Relaxed structures: P63/mcm Zr5Al3C(10-10) on Fm-3m HoTe(100)

3 cells of Zr5Al3C(10-10) on 8 of HoTe(100), with [1-210] along [011]; the film is strained by +3.8% and +2.2% in the plane and −1.8% along its normal. The learned potential PET-MAD placed the film on the substrate, for up to three pairs of terminations. DFT then relaxed up to 6 Å on each side of the interface, with the rest of the substrate held and the rest of the film rigid, and the same atoms of each slab alone.

The interface (36 Al, 12 C, 32 Ho, 32 Te and 60 Zr atoms), relaxed in r2SCAN+rVV10:
172
Lattice="8.6106 0 0 0 17.2212 0 0 0 38.4" pbc="T T F"
Te 0.009 4.272 6.848
Te 4.314 4.272 6.848
Te 0.009 8.578 6.848
Te 4.314 8.578 6.848
Te 0.009 12.883 6.848
Te 4.314 12.883 6.848
Te 0.009 17.188 6.848
Te 4.314 17.188 6.848
Ho 2.161 2.12 7.538
Ho 6.466 2.12 7.538
Ho 2.161 6.425 7.538
Ho 6.466 6.425 7.538
Ho 2.161 10.73 7.538
Ho 6.466 10.73 7.538
Ho 2.161 15.036 7.538
Ho 6.466 15.036 7.538
Ho 0.009 4.268 9.955
Ho 4.314 4.268 9.955
Ho 0.009 8.573 9.955
Ho 4.314 8.573 9.955
Ho 0.009 12.879 9.955
Ho 4.314 12.879 9.955
Ho 0.009 17.184 9.955
Ho 4.314 17.184 9.955
Te 2.162 2.118 10.497
Te 6.467 2.118 10.497
Te 2.162 6.424 10.497
Te 6.467 6.424 10.497
Te 2.162 10.729 10.497
Te 6.467 10.729 10.497
Te 2.162 15.034 10.497
Te 6.467 15.034 10.497
Te 4.339 4.312 13.145
Te 8.595 8.546 13.145
Te 8.592 12.915 13.147
Te 4.341 17.164 13.148
Te 8.598 4.278 13.268
Te 4.335 8.58 13.267
Te 4.337 12.883 13.277
Te 8.596 17.198 13.277
Ho 2.16 15.04 13.51
Ho 2.171 2.128 13.605
Ho 6.449 2.13 13.606
Ho 2.162 6.429 13.562
Ho 2.152 10.731 13.604
Ho 6.483 10.729 13.605
Ho 6.466 6.43 13.937
Ho 6.467 15.04 13.928
Ho 4.297 4.265 16.19
Ho 0.021 8.598 16.189
Ho 0.035 12.885 16.194
Ho 4.291 17.201 16.194
Ho 8.564 4.318 16.413
Te 2.162 6.434 16.449
Ho 4.375 8.544 16.413
Ho 4.366 12.938 16.43
Te 2.162 15.043 16.377
Ho 8.566 17.145 16.429
Te 2.165 2.118 16.582
Te 6.408 2.123 16.595
Te 2.158 10.742 16.581
Te 6.526 10.743 16.594
Te 6.467 6.429 17.112
Te 6.466 15.041 17.094
Al 8.222 2.131 18.914
Al 4.711 10.73 18.913
Al 4.644 4.917 19.045
Al 8.289 7.944 19.046
Al 8.292 13.531 19.043
Al 4.64 16.552 19.043
Zr 2.121 3.56 19.235
Zr 2.201 9.302 19.234
Zr 2.16 15.041 19.194
Zr 2.118 0.694 19.323
Zr 2.161 6.43 19.302
Zr 2.203 12.167 19.323
Zr 5.543 2.127 20.149
Zr 7.413 4.982 20.148
Zr 5.519 7.879 20.147
Zr 7.388 10.733 20.15
Zr 5.521 13.605 20.142
Zr 7.41 16.477 20.142
C 6.485 0.691 21.711
Zr 8.362 2.109 21.719
Al 3.049 2.201 21.652
C 6.484 3.557 21.712
Al 1.294 4.921 21.677
Zr 4.59 5.005 21.749
C 6.465 6.43 21.719
Al 3.026 7.941 21.675
Zr 8.341 7.855 21.749
C 6.447 9.303 21.712
Al 1.272 10.66 21.653
Zr 4.569 10.752 21.719
C 6.446 12.169 21.711
Zr 8.343 13.582 21.747
Al 3.026 13.693 21.672
C 6.465 15.041 21.713
Al 1.295 16.389 21.673
Zr 4.588 16.5 21.746
Zr 5.545 2.135 23.306
Zr 7.396 4.985 23.307
Zr 5.534 7.875 23.307
Zr 7.385 10.725 23.306
Zr 5.535 13.62 23.303
Zr 7.395 16.461 23.304
Zr 2.162 0.692 23.978
Zr 2.162 6.432 23.978
Zr 2.162 12.172 23.978
Zr 2.16 3.559 24.138
Zr 2.16 9.3 24.138
Zr 2.16 15.04 24.138
Al 8.222 2.06 24.567
Al 4.705 5.055 24.566
Al 8.222 7.8 24.567
Al 4.705 10.795 24.566
Al 8.222 13.54 24.567
Al 4.705 16.536 24.566
Al 3.919 2.062 25.918
Al 0.404 5.057 25.921
Al 3.919 7.803 25.918
Al 0.404 10.798 25.921
Al 3.919 13.543 25.918
Al 0.404 16.538 25.921
Zr 6.468 3.563 26.347
Zr 6.468 9.303 26.347
Zr 6.468 15.043 26.347
Zr 6.464 0.692 26.508
Zr 6.464 6.432 26.508
Zr 6.464 12.172 26.508
Zr 1.244 2.135 27.17
Zr 3.076 4.984 27.171
Zr 1.244 7.875 27.17
Zr 3.076 10.724 27.171
Zr 1.244 13.615 27.17
Zr 3.076 16.464 27.171
C 2.158 0.689 28.739
C 2.157 3.562 28.749
Al 5.558 4.867 28.75
C 2.158 6.429 28.739
C 2.157 9.303 28.749
Al 5.558 10.607 28.75
C 2.158 12.17 28.739
C 2.157 15.043 28.749
Al 5.558 16.347 28.75
Zr 4.065 2.105 28.772
Al 7.37 2.253 28.75
Zr 0.246 5.013 28.774
Zr 4.065 7.845 28.772
Al 7.37 7.993 28.75
Zr 0.246 10.754 28.774
Zr 4.065 13.586 28.772
Al 7.37 13.733 28.75
Zr 0.246 16.494 28.774
Zr 1.242 2.131 30.299
Zr 3.079 4.991 30.299
Zr 1.242 7.871 30.299
Zr 3.079 10.732 30.299
Zr 1.242 13.612 30.299
Zr 3.079 16.472 30.299
Zr 6.465 0.69 30.907
Zr 6.465 6.431 30.907
Zr 6.465 12.171 30.907
Zr 6.47 3.565 31.124
Zr 6.47 9.306 31.124
Zr 6.47 15.046 31.124
Al 3.939 2.08 31.577
Al 0.384 5.053 31.578
Al 3.939 7.82 31.577
Al 0.384 10.793 31.578
Al 3.939 13.561 31.577
Al 0.384 16.534 31.578

The strained slab of P63/mcm Zr5Al3C(10-10) alone (36 Al, 12 C and 60 Zr atoms), relaxed in r2SCAN+rVV10:
108
Lattice="8.6106 0 0 0 17.2212 0 0 0 25.92" pbc="T T F"
Al 8.273 2.092 6.592
Al 4.66 5.031 6.592
Al 8.273 7.832 6.592
Al 4.66 10.773 6.592
Al 8.273 13.572 6.592
Al 4.66 16.513 6.592
Zr 2.161 3.561 7.049
Zr 2.161 9.302 7.047
Zr 2.162 15.042 7.048
Zr 2.16 0.692 7.27
Zr 2.161 6.432 7.269
Zr 2.161 12.172 7.27
Zr 5.55 2.133 7.881
Zr 7.382 4.99 7.881
Zr 5.55 7.874 7.881
Zr 7.383 10.73 7.881
Zr 5.551 13.614 7.881
Zr 7.383 16.471 7.881
C 6.466 0.691 9.425
Zr 8.353 2.099 9.431
Al 3.092 2.24 9.446
C 6.466 3.562 9.423
Al 1.231 4.884 9.447
Zr 4.579 5.024 9.431
C 6.466 6.431 9.425
Zr 8.353 7.839 9.431
Al 3.091 7.981 9.445
C 6.466 9.302 9.423
Al 1.231 10.623 9.447
Zr 4.579 10.764 9.431
C 6.466 12.172 9.425
Zr 8.353 13.58 9.431
Al 3.092 13.721 9.445
C 6.466 15.042 9.423
Al 1.231 16.364 9.447
Zr 4.579 16.505 9.431
Zr 5.559 2.139 11.035
Zr 7.373 4.983 11.036
Zr 5.558 7.88 11.035
Zr 7.373 10.723 11.036
Zr 5.559 13.62 11.035
Zr 7.373 16.464 11.036
Zr 2.163 0.693 11.695
Zr 2.163 6.433 11.695
Zr 2.163 12.174 11.695
Zr 2.161 3.561 11.856
Zr 2.161 9.301 11.856
Zr 2.161 15.041 11.856
Al 8.223 2.061 12.284
Al 4.706 5.056 12.284
Al 8.223 7.801 12.284
Al 4.706 10.797 12.284
Al 8.223 13.542 12.284
Al 4.706 16.537 12.284
Al 3.92 2.064 13.636
Al 0.405 5.059 13.639
Al 3.92 7.804 13.636
Al 0.405 10.799 13.639
Al 3.92 13.544 13.636
Al 0.405 16.54 13.639
Zr 6.469 3.564 14.064
Zr 6.469 9.305 14.064
Zr 6.469 15.045 14.064
Zr 6.465 0.693 14.225
Zr 6.465 6.433 14.225
Zr 6.465 12.174 14.225
Zr 1.245 2.136 14.887
Zr 3.077 4.985 14.888
Zr 1.245 7.876 14.887
Zr 3.077 10.725 14.888
Zr 1.245 13.617 14.887
Zr 3.077 16.466 14.888
C 2.159 0.69 16.456
Zr 4.066 2.106 16.489
Al 7.371 2.254 16.468
C 2.158 3.563 16.466
Al 5.559 4.868 16.467
Zr 0.247 5.014 16.491
C 2.159 6.431 16.456
Zr 4.066 7.847 16.489
Al 7.371 7.994 16.468
C 2.158 9.304 16.466
Al 5.559 10.608 16.467
Zr 0.247 10.755 16.491
C 2.159 12.171 16.456
Zr 4.066 13.587 16.489
Al 7.371 13.735 16.468
C 2.158 15.044 16.466
Al 5.559 16.349 16.467
Zr 0.247 16.495 16.491
Zr 1.243 2.132 18.017
Zr 3.08 4.993 18.016
Zr 1.243 7.873 18.017
Zr 3.08 10.733 18.016
Zr 1.243 13.613 18.017
Zr 3.08 16.474 18.016
Zr 6.466 0.692 18.624
Zr 6.466 6.432 18.624
Zr 6.466 12.172 18.624
Zr 6.471 3.566 18.841
Zr 6.471 9.307 18.841
Zr 6.471 15.047 18.841
Al 3.94 2.081 19.295
Al 0.385 5.054 19.296
Al 3.94 7.822 19.295
Al 0.385 10.795 19.296
Al 3.94 13.562 19.295
Al 0.385 16.535 19.296
